Relaxed structures from a DFT study of the aqueous cleavage of the Si-C bond of Si(OH)3-CH2NH2 (a cluster model of a low-k film, as made or after a plasma) by HF2⁻; 3 further explicit waters

They can include metastable forms and fragments. Learned potentials proposed many of the starting structures.

The reactants' complex (1 C, 2 F, 14 H, 1 N, 6 O and 1 Si atoms, charge -1, singlet), relaxed in B3LYP-D4 in a continuum of water:
25
pbc="F F F"
N 0.97 -1.344 0.922
C 2.089 -0.407 0.612
Si 1.581 1.272 -0.098
O 2.869 2.289 0.085
O 1.377 1.246 -1.707
O 0.274 1.827 0.707
F -0.611 0.178 -2.77
F -0.815 0.139 2.258
O -0.847 -1.86 -1.151
O -2.657 -0.657 0.633
O -2.704 1.214 -1.496
H 0.41 -1.605 0.072
H 1.316 -2.212 1.346
H 2.644 -0.236 1.548
H 2.777 -0.909 -0.084
H 3.122 2.535 0.987
H 0.559 0.812 -2.133
H -0.195 1.217 1.359
H 0.285 -0.899 1.585
H -1.578 -1.557 -0.569
H -0.747 -1.123 -1.813
H -3.414 -1.036 1.103
H -2.008 -0.359 1.333
H -1.929 0.864 -2.001
H -2.773 0.609 -0.728

The products' complex (1 C, 2 F, 14 H, 1 N, 6 O and 1 Si atoms, charge -1, singlet), relaxed in B3LYP-D4 in a continuum of water:
25
pbc="F F F"
N 1.447 -0.74 -0.244
C 1.713 -1.968 0.535
Si -1.821 0.487 0.712
O -0.772 0.886 1.898
O -3.051 -0.371 1.4
O -1.222 -0.266 -0.541
F -2.501 1.9 0.237
F 1.598 1.506 1.189
O 1.171 3.09 -0.821
O -0.283 1.367 -2.516
O -1.587 -2.874 -0.963
H 0.415 -0.635 -0.458
H 1.688 0.129 0.301
H 1.116 -1.936 1.456
H 1.427 -2.847 -0.057
H 0.162 1.164 1.644
H -3.431 -0.035 2.225
H 0.231 2.003 -1.971
H 1.968 -0.728 -1.126
H 0.592 3.801 -0.508
H 1.338 2.518 -0.02
H 2.779 -2.022 0.788
H -0.676 0.756 -1.843
H -1.471 -1.898 -0.791
H -0.83 -3.287 -0.524

An intermediate (1 C, 2 F, 14 H, 1 N, 6 O and 1 Si atoms, charge -1, singlet), relaxed in B3LYP-D4 in a continuum of water:
25
pbc="F F F"
N 0.087 1.661 1.149
C -0.562 0.323 1.275
Si -1.37 -0.424 -0.281
O -1.418 -2.028 0.411
O -0.389 -1.01 -1.524
O -3.048 -0.366 -0.407
F 2.374 1.365 -0.084
F -1.325 1.203 -1.089
O 1.054 -2.966 1.26
O 2.289 -1.205 -0.599
O 1.038 2.188 -2.219
H 0.263 2.085 2.066
H 1.028 1.581 0.649
H -1.348 0.398 2.044
H 0.197 -0.366 1.667
H -2.109 -2.15 1.076
H -0.191 -0.345 -2.199
H -3.373 0.469 -0.772
H -0.5 2.306 0.611
H 0.143 -2.684 1.005
H 1.622 -2.373 0.723
H 1.398 -1.245 -1.006
H 2.381 -0.241 -0.368
H 0.145 1.929 -1.924
H 1.613 1.896 -1.466
